Relaxed structures: Ia-3 Gd2O3(110) on Pm-3m SrTiO3(110)

1 cell of Gd2O3(110) on 4 of SrTiO3(110), with [1-11] along [1-12]; the film is strained by +3.0% and +3.0% in the plane and −1.9% along its normal. The learned potential PET-MAD placed the film on the substrate, for up to three pairs of terminations. DFT then relaxed up to 6 Å on each side of the interface, with the rest of the substrate held and the rest of the film rigid, and the same atoms of each slab alone.

The interface (40 Gd, 144 O, 28 Sr and 28 Ti atoms), relaxed in r2SCAN+rVV10:
240
Lattice="7.804 5.5182 0 -7.804 5.5182 0 0 0 50.4" pbc="T T F"
O -5.85 4.438 6.513
O -1.948 4.438 6.513
O 1.954 4.438 6.513
O 5.856 4.438 6.513
O 0.002 2.602 7.419
O -3.9 8.12 7.419
O 0.002 8.12 7.419
O 3.904 8.12 7.419
Ti -1.95 3.034 7.542
Ti 1.952 3.034 7.542
Ti -1.95 8.552 7.542
Ti 1.952 8.552 7.542
Sr 0.002 0.075 7.595
Sr -3.901 5.593 7.595
Sr 0.002 5.593 7.595
Sr 3.903 5.593 7.595
O -5.852 6.721 8.832
O -1.95 6.721 8.832
O 1.952 6.721 8.832
O 5.854 6.721 8.832
O -1.952 3.964 9.092
O 1.95 3.964 9.092
O -1.952 9.482 9.092
O 1.951 9.482 9.092
O -3.902 5.502 10.327
O 0 5.502 10.327
O 3.902 5.502 10.327
Ti -5.851 5.583 10.319
Ti -1.949 5.583 10.319
Ti 1.953 5.583 10.319
Ti 5.855 5.583 10.319
O 0 11.02 10.327
Sr -3.901 2.793 10.365
Sr 0.001 2.793 10.365
Sr 3.903 2.793 10.365
Sr 0.001 8.312 10.365
O -1.951 1.38 11.712
O 1.951 1.38 11.712
O -5.853 4.139 11.712
O -1.951 4.139 11.712
O 1.951 4.139 11.712
O 5.853 4.139 11.712
O -1.951 6.898 11.712
O 1.951 6.898 11.712
Sr 0 0 13.091
O -3.902 2.759 13.091
Ti -1.951 2.759 13.091
O 0 2.759 13.091
Ti 1.951 2.759 13.091
O 3.902 2.759 13.091
Sr -3.902 5.518 13.091
Sr 0 5.518 13.091
Sr 3.902 5.518 13.091
Ti -1.951 8.277 13.091
O 0 8.277 13.091
Ti 1.951 8.277 13.091
O -1.951 1.38 14.471
O 1.951 1.38 14.471
O -5.853 4.139 14.471
O -1.951 4.139 14.471
O 1.951 4.139 14.471
O 5.853 4.139 14.471
O -1.951 6.898 14.471
O 1.951 6.898 14.471
O 0 0 15.851
Sr -3.902 2.759 15.851
Sr 0 2.759 15.851
Sr 3.902 2.759 15.851
Ti -5.853 5.518 15.851
O -3.902 5.518 15.851
Ti -1.951 5.518 15.851
O 0 5.518 15.851
Ti 1.951 5.518 15.851
O 3.902 5.518 15.851
Ti 5.853 5.518 15.851
Sr 0 8.277 15.851
O -1.951 1.38 17.23
O 1.951 1.38 17.23
O -5.853 4.139 17.23
O -1.951 4.139 17.23
O 1.951 4.139 17.23
O 5.853 4.139 17.23
O -1.951 6.898 17.23
O 1.951 6.898 17.23
Sr 0 0 18.61
O -3.902 2.759 18.61
Ti -1.951 2.759 18.61
O 0 2.759 18.61
Ti 1.951 2.759 18.61
O 3.902 2.759 18.61
Sr -3.902 5.518 18.61
Sr 0 5.518 18.61
Sr 3.902 5.518 18.61
Ti -1.951 8.277 18.61
O 0 8.277 18.61
Ti 1.951 8.277 18.61
O -5.839 4.189 19.901
O -1.957 4.187 19.896
O 1.951 4.18 19.904
O 5.856 4.17 19.899
O -1.946 1.428 20.093
O 1.958 1.428 20.095
O -1.952 6.936 20.084
O 1.949 6.95 20.094
Sr -3.895 2.763 21.249
Sr -0.012 2.767 21.258
Sr 3.903 2.777 21.253
O 0.006 5.482 21.33
O 3.9 5.484 21.324
Sr -0.011 8.286 21.254
O 0.012 10.998 21.331
Ti -5.883 5.537 21.399
O -3.894 5.497 21.378
Ti -1.961 5.538 21.403
Ti 1.937 5.536 21.406
Ti 5.829 5.549 21.436
O -1.958 3.815 22.453
O 1.943 3.829 22.476
O -1.948 9.344 22.461
O 1.967 9.335 22.459
O -5.867 6.513 23.037
O 1.949 6.516 23.032
O 5.851 6.504 23.022
O -1.921 6.556 23.004
Ti 1.921 2.816 23.931
Ti 1.974 8.331 23.913
Ti -1.944 8.37 23.937
O -0.028 2.529 24.039
Ti -1.958 2.853 23.953
O 3.91 8.039 24.036
O -3.891 8.093 24.056
O 0.016 8.113 24.064
Sr -3.89 5.567 24.343
Sr 0.011 5.556 24.481
Sr -7.762 5.511 24.556
Sr 3.84 5.472 24.581
O -1.976 4.255 25.082
O -5.782 4.146 25.153
O 1.886 4.07 25.201
O 5.874 4.191 25.163
O 0.015 5.769 26.963
O 3.749 5.222 27.076
O -3.919 5.814 27.199
O 0.167 10.82 27.228
Gd -5.497 4.286 27.33
Gd -1.951 4.373 27.366
Gd 5.844 4.481 27.422
O -3.669 2.945 27.465
O -0.313 2.945 27.545
Gd 1.611 4.147 27.486
O -1.868 8.281 28.728
Gd 3.624 6.83 28.809
O 1.708 8.345 28.895
Gd 0.015 1.363 28.993
O 2.118 2.388 28.966
Gd -0.023 6.84 29.014
O 5.707 5.777 29.221
Gd -3.641 6.892 29.25
O -1.796 5.413 29.369
O 1.777 5.406 29.355
O -0.259 2.876 30.77
O 3.94 7.954 30.776
Gd -1.677 9.582 30.757
Gd 1.919 3.68 30.925
O -7.495 5.385 30.884
O -4.268 5.402 30.922
Gd 1.921 9.248 30.967
Gd -2.246 4.051 31.14
O -0.118 7.961 31.095
O -3.667 8.391 31.084
Gd -0.306 1.315 32.547
O 5.661 5.306 32.546
O 2.043 5.383 32.461
O -1.815 5.712 32.677
Gd -3.925 6.814 32.772
Gd 3.877 6.813 32.772
O 1.763 2.396 32.869
Gd 0.257 6.792 32.998
O 2.092 8.32 32.997
O -2.096 2.725 33.084
Gd 2.204 4.063 34.406
O 0.034 0.16 34.469
O -4.18 5.248 34.459
Gd -1.97 4.428 34.629
Gd 5.834 4.39 34.631
O -3.601 8.238 34.578
O -0.339 8.242 34.684
O 0.242 5.259 34.799
O 3.823 5.694 34.794
Gd 1.651 9.572 34.855
O -1.849 2.732 36.177
O 1.752 2.806 36.259
Gd -4.205 6.786 36.259
O 2.083 7.91 36.397
Gd -0.022 1.295 36.487
Gd -0.026 6.811 36.489
O -2.137 5.714 36.581
O 6.004 5.303 36.717
Gd 4.16 6.84 36.715
O -6.003 5.376 36.798
Gd -1.7 4.052 38.121
O -3.872 7.935 38.182
O -0.294 8.363 38.176
Gd 1.92 3.718 38.345
O 0.289 5.383 38.293
Gd 1.922 9.197 38.347
O 3.555 5.391 38.398
O -0.084 2.43 38.508
O -3.673 2.86 38.516
Gd 5.55 4.046 38.569
O -5.797 5.368 39.836
O -2.165 5.323 39.904
Gd -0.32 6.841 39.925
O 6 5.719 40.08
Gd -3.928 6.808 40.122
Gd 3.886 6.811 40.14
O 1.758 7.882 40.217
Gd 0.28 1.242 40.334
O 2.101 2.764 40.395
O -2.117 8.263 40.467
Gd -5.609 3.984 41.785
O 3.613 5.234 41.84
O 0.037 5.598 41.768
O -3.633 2.735 41.88
Gd -1.999 4.358 41.991
O -0.322 2.703 42.074
Gd 5.814 4.459 42.1
O -3.985 5.649 42.088
O 0.233 10.776 42.181
Gd 1.706 3.963 42.359
O -1.923 8.191 43.419
O 1.706 8.166 43.426
Gd 3.497 6.712 43.487
Gd -0.031 1.273 43.626
Gd 0.013 6.707 43.63
O 2.102 2.135 43.696
O 5.684 6.117 43.752
Gd -3.521 6.849 43.79
O -1.879 5.397 43.937
O 1.773 5.436 44.009

The strained slab of Ia-3 Gd2O3(110) alone (40 Gd and 60 O atoms), relaxed in r2SCAN+rVV10:
100
Lattice="7.804 5.5182 0 -7.804 5.5182 0 0 0 30.24" pbc="T T F"
O -0.056 5.719 6.607
Gd -5.509 4.162 6.707
O 3.679 5.012 6.713
O -3.669 2.869 6.778
Gd -1.944 4.443 6.898
Gd 5.824 4.508 6.901
O 0.214 10.636 6.904
O -4.036 5.657 6.985
O -0.373 2.941 7.065
Gd 1.567 4.207 7.053
Gd 3.633 6.821 8.247
O -1.895 8.309 8.199
O 1.772 8.357 8.36
Gd 0.06 1.33 8.472
O 2.096 2.437 8.495
Gd -0.043 6.874 8.525
O 5.712 5.751 8.654
Gd -3.686 6.901 8.801
O -1.804 5.398 8.876
O 1.742 5.427 8.878
O 3.96 7.941 10.243
Gd -1.676 9.602 10.25
O -0.261 2.872 10.279
Gd 1.909 3.694 10.448
O -7.497 5.393 10.396
O -4.264 5.411 10.479
Gd 1.938 9.266 10.452
O -0.113 7.989 10.594
O -3.665 8.421 10.613
Gd -2.235 4.046 10.655
O 2.051 5.399 11.967
Gd -0.298 1.331 12.053
O 5.67 5.322 12.052
O -1.807 5.728 12.183
Gd -3.916 6.83 12.278
Gd 3.885 6.829 12.278
O 1.771 2.413 12.376
Gd 0.266 6.809 12.504
O 2.1 8.336 12.503
O -2.088 2.741 12.59
Gd 2.212 4.079 13.912
O 0.042 0.176 13.975
O -4.172 5.264 13.965
Gd -1.961 4.444 14.135
Gd 5.842 4.407 14.137
O -3.593 8.254 14.085
O -0.33 8.259 14.19
O 0.25 5.276 14.305
O 3.831 5.71 14.3
Gd 1.66 9.588 14.361
O -1.841 2.748 15.683
O 1.761 2.822 15.765
Gd -4.197 6.802 15.765
O 2.091 7.926 15.903
Gd -0.014 1.311 15.994
Gd -0.017 6.827 15.995
O -2.128 5.73 16.087
O 6.013 5.319 16.223
Gd 4.168 6.856 16.221
O -5.995 5.392 16.304
Gd -1.692 4.069 17.627
O -3.864 7.951 17.688
O -0.285 8.38 17.682
O 0.297 5.399 17.799
Gd 1.928 3.734 17.851
O 3.563 5.408 17.904
Gd 1.93 9.213 17.853
O -0.076 2.447 18.014
O -3.664 2.876 18.022
Gd 5.558 4.063 18.075
O -5.788 5.384 19.342
O -2.157 5.339 19.41
Gd -0.312 6.857 19.431
O 6.008 5.736 19.585
Gd -3.92 6.824 19.628
Gd 3.895 6.827 19.646
O 1.767 7.898 19.723
Gd 0.288 1.258 19.84
O 2.109 2.78 19.901
O -2.109 8.279 19.973
Gd -5.601 4 21.291
O 3.622 5.25 21.346
O 0.046 5.614 21.274
O -3.625 2.751 21.386
Gd -1.99 4.374 21.497
O -0.314 2.719 21.58
Gd 5.823 4.475 21.606
O -3.977 5.665 21.594
O 0.242 10.792 21.686
Gd 1.714 3.979 21.865
O -1.914 8.207 22.925
O 1.714 8.182 22.932
Gd 3.505 6.728 22.993
Gd -0.023 1.29 23.132
Gd 0.021 6.723 23.135
O 2.11 2.151 23.202
O 5.692 6.133 23.258
Gd -3.513 6.865 23.296
O -1.87 5.414 23.443
O 1.781 5.452 23.515

The strained slab of Ia-3 Gd2O3(110) alone (40 Gd and 60 O atoms), relaxed in r2SCAN+rVV10:
100
Lattice="7.804 5.5182 0 -7.804 5.5182 0 0 0 30.24" pbc="T T F"
O -3.801 5.389 6.598
O -0.144 5.469 6.672
Gd 1.521 3.998 6.81
O 0.105 10.248 6.874
O 3.68 3.158 6.95
Gd -2.029 4.11 6.983
Gd -1.991 9.554 6.995
Gd -5.53 4.095 7.136
O -0.077 2.658 7.246
O 4.084 8.143 7.196
Gd -3.73 6.851 8.301
O 5.564 5.557 8.48
Gd -0.029 0.847 8.574
O 1.951 5.162 8.566
O -1.703 8.132 8.58
Gd -0.027 6.468 8.669
O -5.635 5.575 8.81
O 1.616 8.091 8.779
O -2.069 5.214 8.87
Gd 3.589 6.825 8.888
O 0.079 2.558 10.228
Gd 5.511 4.043 10.349
O -4.119 8.031 10.297
O -3.78 2.931 10.463
Gd 1.903 9.53 10.548
Gd 1.903 3.998 10.564
O -0.202 10.614 10.609
Gd -1.706 3.978 10.762
O 0.131 5.507 10.768
O 3.775 5.438 10.851
Gd 0.239 1.241 12.161
O 1.646 7.967 12.216
O -1.933 8.395 12.221
O -5.575 5.429 12.332
O -2.31 5.42 12.437
Gd -3.944 7.094 12.384
Gd 3.861 7.133 12.386
O 1.855 2.863 12.547
O -1.733 2.434 12.555
Gd -0.315 6.765 12.608
O 3.982 5.429 13.932
O 7.601 5.506 14.017
Gd 1.633 9.496 14.018
O 0.124 5.1 14.148
Gd -1.985 3.998 14.243
Gd -1.987 9.517 14.243
O 3.702 8.415 14.341
Gd 2.197 4.019 14.469
O -3.773 8.01 14.468
O -0.157 8.087 14.555
O -5.83 5.134 15.94
O -2.241 5.564 15.93
Gd 4.143 6.749 15.877
O -1.662 2.574 16.049
Gd -0.03 0.903 16.102
Gd -0.03 6.384 16.099
O 1.601 2.569 16.155
O 5.762 5.118 16.265
O 2.181 5.552 16.27
Gd -4.213 6.758 16.326
O 0.09 8.079 17.648
Gd -2.265 4.026 17.731
O 3.692 8.006 17.73
O 4.023 2.902 17.868
Gd 1.914 4.001 17.96
Gd 1.917 9.517 17.959
O -0.197 5.098 18.052
O -7.664 5.509 18.188
Gd -1.705 9.49 18.186
O -4.064 5.436 18.269
Gd 0.238 6.78 19.539
O 1.639 2.424 19.585
O -1.891 2.835 19.589
O 2.268 5.429 19.711
Gd 3.866 7.08 19.739
O 5.486 5.441 19.803
Gd -3.912 7.143 19.752
Gd -0.338 1.234 19.939
O -1.738 7.964 19.912
O 1.85 8.407 19.95
O -3.739 5.406 21.282
O -0.204 5.416 21.271
Gd 1.669 3.921 21.382
O 0.082 10.569 21.505
Gd -1.962 3.961 21.647
O 3.697 2.88 21.67
Gd -2.062 9.486 21.704
O 4.043 8.007 21.804
Gd -5.633 4.003 21.921
O -0.124 2.507 21.974
Gd -3.563 6.607 23.089
O -1.643 7.877 23.08
Gd -0.026 0.776 23.226
O 1.999 5.161 23.157
O 5.573 5.713 23.244
Gd -0.073 6.394 23.219
O 1.669 7.933 23.335
O -5.687 5.828 23.419
Gd 3.482 6.636 23.384
O -1.941 5.126 23.516
